Relaxed structures from a DFT study of HCl adsorbed on bare NiAl(110)

They can include metastable forms and reference structures, such as a clean host or a free molecule. Learned potentials proposed many of the starting structures, and made any amorphous part.

A slab (Al32ClHNi32), relaxed in r2SCAN+rVV10 with the first 32 atoms held:
66
Lattice="11.4299 0 0 -5.7149 8.0822 0 0 0 23" pbc="T T F"
Al 1.429 0 5
Al 4.286 0 5
Al 7.144 0 5
Al 10.001 0 5
Ni 0 2.021 5
Ni 2.857 2.021 5
Ni 5.715 2.021 5
Ni 8.572 2.021 5
Al -1.429 4.041 5
Al 1.429 4.041 5
Al 4.286 4.041 5
Al 7.144 4.041 5
Ni -2.857 6.062 5
Ni 0 6.062 5
Ni 2.857 6.062 5
Ni 5.715 6.062 5
Ni 0 0 7.021
Ni 2.857 0 7.021
Ni 5.715 0 7.021
Ni 8.572 0 7.021
Al -1.429 2.021 7.021
Al 1.429 2.021 7.021
Al 4.286 2.021 7.021
Al 7.144 2.021 7.021
Ni -2.857 4.041 7.021
Ni 0 4.041 7.021
Ni 2.857 4.041 7.021
Ni 5.715 4.041 7.021
Al -4.286 6.062 7.021
Al -1.429 6.062 7.021
Al 1.429 6.062 7.021
Al 4.286 6.062 7.021
Al 4.286 0.001 9.04
Al 7.144 0.002 9.041
Al 10.001 0 9.04
Ni 0 2.02 9.014
Ni 2.857 2.022 9.013
Ni 5.715 2.021 9.015
Ni 8.573 2.021 9.015
Al -1.427 4.041 9.044
Al 1.427 4.041 9.037
Al 4.287 4.041 9.043
Al 7.144 4.042 9.043
Ni -2.856 6.062 9.015
Ni 0 6.062 9.014
Ni 2.857 6.061 9.013
Ni 5.715 6.061 9.015
Al -4.286 8.081 9.042
Ni 5.713 0.003 10.945
Ni 8.574 0.003 10.944
Ni -2.856 4.042 10.947
Ni 0.008 4.042 10.949
Ni 2.844 4.041 10.947
Ni 5.714 4.041 10.946
Ni -2.855 8.08 10.944
Ni 5.713 8.08 10.945
Al -1.427 2.022 11.145
Al 1.429 2.013 11.138
Al 4.283 2.023 11.145
Al 7.144 2.022 11.144
Al -4.286 6.061 11.144
Al -1.427 6.061 11.146
Al 1.429 6.07 11.138
Al 4.283 6.06 11.144
H 2.242 4.037 13.291
Cl 2.29 4.032 14.594

A slab (Al32ClHNi32), relaxed in r2SCAN+rVV10 with the first 32 atoms held:
66
Lattice="11.4299 0 0 -5.7149 8.0822 0 0 0 23" pbc="T T F"
Al 1.429 0 5
Al 4.286 0 5
Al 7.144 0 5
Al 10.001 0 5
Ni 0 2.021 5
Ni 2.857 2.021 5
Ni 5.715 2.021 5
Ni 8.572 2.021 5
Al -1.429 4.041 5
Al 1.429 4.041 5
Al 4.286 4.041 5
Al 7.144 4.041 5
Ni -2.857 6.062 5
Ni 0 6.062 5
Ni 2.857 6.062 5
Ni 5.715 6.062 5
Ni 0 0 7.021
Ni 2.857 0 7.021
Ni 5.715 0 7.021
Ni 8.572 0 7.021
Al -1.429 2.021 7.021
Al 1.429 2.021 7.021
Al 4.286 2.021 7.021
Al 7.144 2.021 7.021
Ni -2.857 4.041 7.021
Ni 0 4.041 7.021
Ni 2.857 4.041 7.021
Ni 5.715 4.041 7.021
Al -4.286 6.062 7.021
Al -1.429 6.062 7.021
Al 1.429 6.062 7.021
Al 4.286 6.062 7.021
Al 1.429 0.001 9.043
Al 4.287 0.001 9.044
Al 7.141 0.001 9.037
Al 10.002 0.001 9.043
Ni -0.001 2.021 9.015
Ni 2.859 2.021 9.015
Ni 5.715 2.022 9.014
Ni 8.572 2.02 9.012
Al -1.429 4.041 9.041
Al 1.429 4.04 9.042
Al 4.286 4.042 9.04
Al 7.144 4.043 9.042
Ni -2.857 6.062 9.015
Ni 0 6.062 9.014
Ni 2.857 6.064 9.014
Ni 5.715 6.063 9.015
Ni 0 0 10.946
Ni 2.859 0.001 10.947
Ni 5.723 0.001 10.949
Ni 8.559 0 10.946
Ni -2.856 4.044 10.944
Ni -0.003 4.039 10.945
Ni 2.86 4.04 10.944
Ni 5.713 4.044 10.945
Al 1.429 2.021 11.144
Al 4.288 2.02 11.146
Al 7.145 2.028 11.139
Al 9.997 2.018 11.145
Al -4.286 6.063 11.144
Al -1.427 6.063 11.146
Al 1.428 6.054 11.139
Al 4.284 6.064 11.145
H 2.215 8.03 13.302
Cl 2.239 7.867 14.595

A slab (Al32ClHNi32), relaxed in rev-vdW-DF2 with the first 32 atoms held:
66
Lattice="11.5225 0 0 -5.7612 8.1476 0 0 0 23.1863" pbc="T T F"
Al 1.441 0 5.04
Al 4.321 0 5.04
Al 7.202 0 5.04
Al 10.082 0 5.04
Ni 0 2.037 5.04
Ni 2.88 2.037 5.04
Ni 5.761 2.037 5.04
Ni 8.641 2.037 5.04
Al -1.441 4.074 5.04
Al 1.441 4.074 5.04
Al 4.321 4.074 5.04
Al 7.202 4.074 5.04
Ni -2.88 6.111 5.04
Ni 0 6.111 5.04
Ni 2.88 6.111 5.04
Ni 5.761 6.111 5.04
Ni 0 0 7.078
Ni 2.88 0 7.078
Ni 5.761 0 7.078
Ni 8.641 0 7.078
Al -1.441 2.037 7.078
Al 1.441 2.037 7.078
Al 4.321 2.037 7.078
Al 7.202 2.037 7.078
Ni -2.88 4.074 7.078
Ni 0 4.074 7.078
Ni 2.88 4.074 7.078
Ni 5.761 4.074 7.078
Al -4.321 6.111 7.078
Al -1.441 6.111 7.078
Al 1.441 6.111 7.078
Al 4.321 6.111 7.078
Al 1.44 0 9.117
Al 4.321 0 9.117
Al 7.201 0 9.117
Al 10.082 0 9.117
Ni -0.001 2.037 9.083
Ni 2.881 2.039 9.081
Ni 5.762 2.037 9.083
Ni 8.642 2.037 9.084
Al -1.441 4.074 9.118
Al 1.438 4.074 9.115
Al 4.323 4.074 9.115
Al 7.202 4.074 9.118
Ni -2.881 6.111 9.084
Ni 0 6.111 9.083
Ni 2.88 6.109 9.081
Ni 5.762 6.111 9.083
Ni 0 0 11.038
Ni 5.761 0 11.039
Ni 8.642 0.002 11.037
Ni -2.881 4.074 11.04
Ni 0.001 4.074 11.038
Ni 2.88 4.074 11.039
Ni 5.761 4.074 11.038
Ni -2.88 8.147 11.037
Al -1.44 2.038 11.246
Al 1.442 2.036 11.242
Al 4.319 2.036 11.242
Al 7.201 2.038 11.246
Al -4.321 6.111 11.246
Al -1.44 6.111 11.246
Al 1.442 6.113 11.242
Al 4.319 6.112 11.242
H 2.863 4.078 13.351
Cl 2.864 4.083 14.674

A slab (Al32ClHNi32), relaxed in vdW-DF2 with the first 32 atoms held:
66
Lattice="11.7522 0 0 -5.8761 8.3101 0 0 0 23.6486" pbc="T T F"
Al 1.469 0 5.141
Al 4.407 0 5.141
Al 7.346 0 5.141
Al 10.283 0 5.141
Ni 0 2.078 5.141
Ni 2.938 2.078 5.141
Ni 5.876 2.078 5.141
Ni 8.814 2.078 5.141
Al -1.469 4.155 5.141
Al 1.469 4.155 5.141
Al 4.407 4.155 5.141
Al 7.346 4.155 5.141
Ni -2.938 6.233 5.141
Ni 0 6.233 5.141
Ni 2.938 6.233 5.141
Ni 5.876 6.233 5.141
Ni 0 0 7.219
Ni 2.938 0 7.219
Ni 5.876 0 7.219
Ni 8.814 0 7.219
Al -1.469 2.078 7.219
Al 1.469 2.078 7.219
Al 4.407 2.078 7.219
Al 7.346 2.078 7.219
Ni -2.938 4.155 7.219
Ni 0 4.155 7.219
Ni 2.938 4.155 7.219
Ni 5.876 4.155 7.219
Al -4.407 6.233 7.219
Al -1.469 6.233 7.219
Al 1.469 6.233 7.219
Al 4.407 6.233 7.219
Al 7.345 0 9.31
Al 10.283 0 9.31
Ni 0 2.077 9.252
Ni 2.938 2.078 9.251
Ni 5.876 2.077 9.252
Ni 8.814 2.077 9.253
Al -1.469 4.155 9.312
Al 1.468 4.154 9.311
Al 4.408 4.154 9.31
Al 7.345 4.155 9.312
Ni -2.938 6.232 9.253
Ni 0 6.232 9.253
Ni 2.938 6.231 9.251
Ni 5.876 6.232 9.253
Al -4.407 8.309 9.31
Al -1.469 8.309 9.31
Ni 8.814 0.001 11.276
Ni -2.938 4.154 11.279
Ni 0.001 4.154 11.278
Ni 2.939 4.154 11.285
Ni 5.875 4.154 11.277
Ni -5.876 8.309 11.277
Ni -2.938 8.307 11.275
Ni 0 8.309 11.277
Al -1.469 2.077 11.479
Al 1.47 2.074 11.473
Al 4.406 2.074 11.473
Al 7.345 2.077 11.479
Al -1.468 6.231 11.479
Al 1.47 6.234 11.473
Al 4.406 6.234 11.473
Al 7.345 6.231 11.479
H 2.944 4.149 13.805
Cl 2.931 4.159 15.113
